Relaxed crystal structures

Pd20Sn13 (C2), relaxed in r2SCAN:
{"group": "C2", "cell": {"a": 15.332, "b": 8.85, "c": 17.101, "beta": 90.13}, "sites": [["Pd", "2a", 0, -0.006, 0], ["Pd", "2a", 0, 0.5, 0], ["Pd", "2b", 0, 0.4982, 0.5], ["Pd", "2b", 0, 1.0126, 0.5], ["Pd", "4c", -0.0015, 0.4945, 0.1677], ["Pd", "4c", -0.0047, 0.4963, 0.6647], ["Pd", "4c", 0.0028, 0.9929, 0.8324], ["Pd", "4c", 0.0018, 0.9906, 0.6655], ["Pd", "4c", 0.0827, 0.245, 0.5883], ["Pd", "4c", 0.0802, 0.757, 0.5738], ["Pd", "4c", 0.0891, 0.2455, 0.91], ["Pd", "4c", 0.0901, 0.7443, 0.2478], ["Pd", "4c", 0.1619, 0.9984, 0.418], ["Pd", "4c", 0.1691, 0.5094, 0.0857], ["Pd", "4c", 0.1686, 0.9821, 0.0862], ["Pd", "4c", 0.1704, 0.4863, 0.7564], ["Pd", "4c", 0.1727, 0.0078, 0.7534], ["Pd", "4c", 0.2456, 0.2463, 0.998], ["Pd", "4c", 0.2508, 0.2488, 0.6683], ["Pd", "4c", 0.2533, 0.7539, 0.6643], ["Pd", "4c", 0.2477, 0.2447, 0.1676], ["Pd", "4c", 0.2497, 0.2491, 0.5007], ["Sn", "4c", 0.0533, 0.7457, 0.0852], ["Sn", "4c", 0.0559, 0.2441, 0.7469], ["Sn", "4c", 0.0843, 0.2459, 0.0774], ["Sn", "4c", 0.0847, 0.7474, 0.7418], ["Sn", "4c", 0.0907, 0.2724, 0.4235], ["Sn", "4c", 0.0932, 0.7229, 0.4129], ["Sn", "4c", 0.1516, 0.0362, 0.2546], ["Sn", "4c", 0.1523, 0.4552, 0.2516], ["Sn", "4c", 0.1553, 0.954, 0.9212], ["Sn", "4c", 0.1555, 0.5371, 0.9216], ["Sn", "4c", 0.1674, 0.5016, 0.5899], ["Sn", "4c", 0.1834, 1.0007, 0.585], ["Sn", "4c", 0.2494, 0.7459, 0.1668]]}

PdSn (P63/mmc), relaxed in r2SCAN:
{"group": "P6_3/mmc", "cell": {"a": 4.092, "c": 5.55}, "sites": [["Pd", "2a", 0, 0, 0], ["Sn", "2c", "1/3", "2/3", 0.25]]}

Pd8Sn16H (Immm), relaxed in r2SCAN:
{"group": "Immm", "cell": {"a": 9.044, "b": 9.18, "c": 13.274}, "sites": [["H", "2a", 0, 0, 0], ["Pd", "4e", 0.2323, 0, 0], ["Pd", "4f", 0.2419, 0.5, 0], ["Pd", "8l", 0, 0.2552, 0.2579], ["Sn", "4i", 0, 0, 0.15], ["Sn", "4i", 0, 0, 0.3832], ["Sn", "4j", 0.5, 0, 0.1191], ["Sn", "4j", 0.5, 0, 0.3705], ["Sn", "16o", 0.2454, 0.2496, 0.1243]]}

Pd2Sn3 (P63/mmc), relaxed in r2SCAN:
{"group": "P6_3/mmc", "cell": {"a": 4.352, "c": 13.109}, "sites": [["Pd", "4f", "1/3", "2/3", 0.1448], ["Sn", "2b", 0, 0, 0.25], ["Sn", "4f", "1/3", "2/3", 0.9307]]}

PdSn2 (I4/mcm), relaxed in r2SCAN:
{"group": "I4/mcm", "cell": {"a": 6.596, "c": 5.81}, "sites": [["Pd", "4a", 0, 0, 0.25], ["Sn", "8h", 0.1623, 0.6623, 0]]}

PdSn2 (Cmce), relaxed in r2SCAN:
{"group": "Cmce", "cell": {"a": 12.256, "b": 6.535, "c": 6.537}, "sites": [["Pd", "8d", 0.117, 0, 0], ["Sn", "8e", 0.25, 0.2499, 0.25], ["Sn", "8f", 0, 0.3424, 0.1595]]}

PdSn2 (P4/mbm), relaxed in r2SCAN:
{"group": "P4/mbm", "cell": {"a": 6.504, "c": 9.409}, "sites": [["Pd", "4e", 0, 0, 0.1537], ["Pd", "2c", 0, 0.5, 0.5], ["Sn", "4g", 0.1582, 0.6582, 0], ["Sn", "8k", 0.2491, 0.7491, 0.3274]]}
